Relaxed structures: P42/mnm ZnF2(110) on Fd-3m Ge(110)

3 cells of ZnF2(110) on 3 of Ge(110), with [1-10] along [1-1-2]; the film is strained by +4.6% and +4.3% in the plane and −2.4% along its normal. The learned potential PET-MAD placed the film on the substrate, for up to three pairs of terminations. DFT then relaxed up to 6 Å on each side of the interface, with the rest of the substrate held and the rest of the film rigid, and the same atoms of each slab alone.

The interface (72 F, 66 Ge, 6 H and 36 Zn atoms), relaxed in r2SCAN+rVV10:
180
Lattice="4.0008 5.658 0 -8.0016 5.658 0 0 0 56" pbc="T T F"
H 0.011 1.942 7.368
H -6 5.136 7.364
H -1.999 5.136 7.364
H 2.002 5.136 7.364
H -3.99 7.6 7.368
H 0.011 7.6 7.368
Ge -3.997 2.852 8.61
Ge 0.004 2.852 8.61
Ge -1.997 4.229 8.61
Ge 2.004 4.229 8.61
Ge -3.997 8.509 8.61
Ge -1.997 9.887 8.61
Ge 0.004 1.418 10.581
Ge -5.998 5.659 10.582
Ge -1.997 5.659 10.582
Ge 2.004 5.659 10.582
Ge -3.997 7.076 10.581
Ge 0.004 7.076 10.581
Ge -3.999 2.829 12.584
Ge 0.002 2.829 12.584
Ge -5.999 4.246 12.584
Ge -1.998 4.246 12.584
Ge 2.003 4.246 12.584
Ge -3.999 8.487 12.584
Ge 0 1.415 14.584
Ge -6.001 5.658 14.584
Ge -2 5.658 14.584
Ge 2 5.658 14.584
Ge -4.001 7.072 14.584
Ge 0 7.072 14.584
Ge -4.001 2.829 16.585
Ge 0 2.829 16.585
Ge -6.001 4.244 16.585
Ge -2 4.244 16.585
Ge 2 4.244 16.585
Ge -4.001 8.487 16.585
Ge 0 1.415 18.585
Ge -6.001 5.658 18.585
Ge -2 5.658 18.585
Ge 2 5.658 18.585
Ge -4.001 7.072 18.585
Ge 0 7.072 18.585
Ge -4.001 2.829 20.586
Ge 0 2.829 20.586
Ge -6.001 4.244 20.586
Ge -2 4.244 20.586
Ge 2 4.244 20.586
Ge -4.001 8.487 20.586
Ge 0 1.415 22.586
Ge -6.001 5.658 22.586
Ge -2 5.658 22.586
Ge 2 5.658 22.586
Ge -4.001 7.072 22.586
Ge 0 7.072 22.586
Ge -3.974 2.846 24.613
Ge -0.037 2.788 24.584
Ge 1.961 4.206 24.562
Ge -5.98 4.256 24.603
Ge -1.976 4.271 24.581
Ge -3.993 8.498 24.577
Ge -0.06 1.316 26.535
Ge -1.891 5.756 26.534
Ge -3.976 7.026 26.534
Ge -6.015 5.647 26.614
Ge 1.906 5.617 26.555
Ge 0.062 7.223 26.705
Ge 1.785 3.824 28.254
Ge -3.886 8.69 28.308
Ge -1.883 4.177 28.358
Ge -0.191 2.4 28.709
Ge -3.965 2.977 28.769
Ge -5.93 4.464 28.753
F -1.471 5.475 29.818
F -4.071 7.738 29.973
F 1.646 4.477 30.052
Zn -0.594 1.396 31.105
Zn -6.006 5.223 31.092
Zn -3.624 2.784 31.177
Zn -0.008 4.977 31.315
F -3.917 5.169 31.282
Zn -2.756 6.717 31.332
F -6.441 7.235 31.315
F -4.132 10.608 31.302
F -1.147 3.34 31.41
F 1.23 6.609 31.376
F -1.669 8.329 31.381
Zn -5.229 8.914 31.445
F 1.322 4.053 32.526
F -1.321 5.911 32.484
F -4.039 7.793 32.527
F -0.645 1.26 33.148
F -3.404 3.062 33.136
F -6.009 5.022 33.116
Zn -2.012 2.165 34.388
Zn -4.695 4.05 34.393
F -3.457 5.757 34.418
Zn -7.347 5.944 34.39
F 0.769 6.104 34.444
F -4.558 9.875 34.409
F -0.81 3.887 34.455
Zn 1.306 4.044 34.472
Zn -1.342 5.937 34.455
F -6.129 7.661 34.463
Zn -4.01 7.818 34.471
F -1.901 7.982 34.457
F -0.682 1.221 35.685
F -3.349 3.107 35.685
F -6.016 4.993 35.685
F 1.318 4.05 36.402
F -1.349 5.936 36.402
F -4.016 7.822 36.402
Zn -0.683 1.218 37.659
Zn -3.35 3.104 37.659
F -1.234 3.278 37.659
Zn -6.018 4.99 37.659
Zn -0.018 4.991 37.659
F -3.901 5.164 37.659
F 1.203 6.705 37.659
Zn -2.685 6.877 37.659
F -6.568 7.05 37.659
F -1.464 8.591 37.659
Zn -5.352 8.763 37.659
F -4.131 10.477 37.659
F 1.319 4.05 38.916
F -1.348 5.936 38.916
F -4.016 7.822 38.916
F -0.682 1.221 39.633
F -3.349 3.107 39.633
F -6.017 4.993 39.633
Zn -2.018 2.162 40.89
F -0.797 3.876 40.89
Zn -4.685 4.048 40.89
Zn 1.317 4.047 40.89
F -3.465 5.762 40.89
Zn -7.352 5.934 40.89
Zn -1.35 5.933 40.89
F 0.766 6.107 40.89
F -6.132 7.648 40.89
Zn -4.017 7.819 40.89
F -1.901 7.993 40.89
F -4.568 9.879 40.89
F -0.682 1.221 42.147
F -3.349 3.107 42.147
F -6.016 4.993 42.147
F 1.318 4.05 42.864
F -1.349 5.936 42.864
F -4.016 7.822 42.864
Zn -0.686 1.221 44.147
Zn -3.353 3.107 44.147
F -1.227 3.283 44.113
Zn -6.02 4.993 44.147
Zn -0.017 4.988 44.085
F -3.894 5.169 44.113
F 1.19 6.702 44.112
Zn -2.684 6.874 44.085
F -6.561 7.055 44.113
F -1.478 8.588 44.112
Zn -5.351 8.76 44.085
F -4.145 10.474 44.112
F 1.323 4.05 45.356
F -1.344 5.936 45.356
F -4.011 7.822 45.356
F -0.681 1.225 46.106
F -3.348 3.111 46.106
F -6.016 4.997 46.106
Zn 1.324 4.048 47.312
Zn -1.343 5.934 47.312
Zn -4.01 7.82 47.312
Zn -2.002 2.155 47.508
Zn -4.669 4.042 47.508
F -0.729 3.975 47.497
Zn -7.336 5.928 47.508
F -3.396 5.861 47.497
F 0.713 6.009 47.493
F -6.064 7.747 47.497
F -1.954 7.895 47.493
F -4.621 9.781 47.493
F -0.664 1.212 48.578
F -3.331 3.099 48.578
F -5.998 4.984 48.578

The strained slab of P42/mnm ZnF2(110) alone (72 F and 36 Zn atoms), relaxed in r2SCAN+rVV10:
108
Lattice="4.0008 5.658 0 -8.0016 5.658 0 0 0 32" pbc="T T F"
F 1.328 4.047 6.714
F -1.338 5.933 6.713
F -4.005 7.817 6.713
F -1.29 3.184 7.787
Zn -0.008 4.99 7.776
F -3.957 5.07 7.788
F 1.268 6.801 7.79
Zn -2.675 6.876 7.775
F -6.624 6.956 7.787
F -1.399 8.687 7.788
Zn -5.342 8.761 7.774
F -4.068 10.574 7.788
Zn -0.677 1.221 7.979
Zn -3.345 3.106 7.978
Zn -6.012 4.992 7.98
F 1.317 4.056 9.18
F -1.353 5.943 9.18
F -4.02 7.827 9.179
F -0.681 1.224 9.921
F -3.349 3.107 9.921
F -6.016 4.992 9.924
Zn 1.315 4.053 11.134
Zn -1.352 5.937 11.134
Zn -4.02 7.824 11.133
Zn -2.018 2.164 11.194
F -0.811 3.869 11.163
Zn -4.684 4.05 11.194
F -3.479 5.757 11.164
Zn -7.352 5.936 11.194
F 0.775 6.118 11.167
F -6.148 7.645 11.165
F -1.891 8.002 11.166
F -4.56 9.889 11.166
F -0.684 1.222 12.41
F -3.351 3.108 12.41
F -6.019 4.995 12.41
F 1.315 4.052 13.127
F -1.352 5.938 13.127
F -4.019 7.824 13.127
Zn -0.686 1.22 14.384
Zn -3.353 3.106 14.384
F -1.236 3.28 14.384
Zn -6.02 4.992 14.384
Zn -0.02 4.993 14.385
F -3.904 5.165 14.384
F 1.2 6.707 14.384
Zn -2.687 6.879 14.385
F -6.571 7.051 14.384
F -1.467 8.593 14.384
Zn -5.354 8.765 14.385
F -4.134 10.479 14.384
F 1.316 4.051 15.641
F -1.351 5.938 15.641
F -4.018 7.824 15.641
F -0.685 1.223 16.358
F -3.352 3.109 16.358
F -6.019 4.995 16.358
Zn -2.021 2.164 17.616
F -0.8 3.878 17.615
Zn -4.688 4.05 17.616
Zn 1.315 4.049 17.615
F -3.467 5.764 17.615
Zn -7.355 5.936 17.616
Zn -1.353 5.935 17.615
F 0.764 6.109 17.615
F -6.134 7.65 17.615
Zn -4.02 7.821 17.615
F -1.903 7.995 17.615
F -4.571 9.88 17.615
F -0.684 1.222 18.872
F -3.351 3.108 18.872
F -6.019 4.995 18.872
F 1.315 4.052 19.589
F -1.352 5.938 19.589
F -4.019 7.824 19.589
F -1.23 3.285 20.838
Zn -0.02 4.99 20.811
F -3.897 5.171 20.838
F 1.187 6.704 20.837
Zn -2.687 6.876 20.811
F -6.564 7.057 20.838
F -1.48 8.589 20.837
Zn -5.354 8.762 20.811
F -4.147 10.476 20.837
Zn -0.689 1.222 20.873
Zn -3.356 3.108 20.873
Zn -6.023 4.995 20.873
F 1.321 4.052 22.081
F -1.347 5.938 22.081
F -4.014 7.824 22.081
F -0.684 1.227 22.832
F -3.351 3.113 22.832
F -6.018 4.999 22.832
Zn 1.322 4.05 24.037
Zn -1.345 5.936 24.037
Zn -4.013 7.822 24.037
Zn -2.004 2.157 24.233
Zn -4.672 4.043 24.233
F -0.732 3.977 24.223
Zn -7.339 5.929 24.233
F -3.399 5.863 24.223
F 0.711 6.011 24.218
F -6.066 7.749 24.223
F -1.957 7.897 24.218
F -4.624 9.783 24.218
F -0.666 1.214 25.303
F -3.334 3.1 25.303
F -6.001 4.986 25.303
